Relaxed point defects in SmPdCd (P-62m)

Each is one defect in a periodic cell, named by the atoms that it adds and removes. Nearby atoms may have rearranged, and its site needn't be the most stable one. Unless it was free, the lattice is the bulk crystal's, which may come from another functional.

One interstitial H atom (Cd6HPd6Sm6), relaxed in r2SCAN with the lattice free:
19
Lattice="3.8021 6.5854 0.0001 3.8021 -6.5854 -0.0001 0 0.0001 -8.0907" pbc="T T T"
Pd 3.81 -2.111 -6.157
Cd 4.761 -4.843 -6.141
Cd 0.969 -1.568 -6.141
Cd 5.701 0.079 -6.141
Pd 3.81 2.28 -6.059
Pd 3.81 -6.501 -4.105
Sm 2.309 -3.82 -4.105
Sm 6.041 -2.556 -4.105
Sm 3.081 0.044 -4.105
H 3.81 2.28 -4.105
Pd 3.81 2.28 -2.151
Cd 4.761 -4.843 -2.07
Pd 3.81 -2.111 -2.054
Cd 0.969 -1.568 -2.07
Cd 5.701 0.079 -2.07
Pd 3.81 -6.501 -0.06
Sm 3.126 0.14 -0.06
Sm 6.006 2.756 -0.06
Sm 2.3 3.942 -0.06
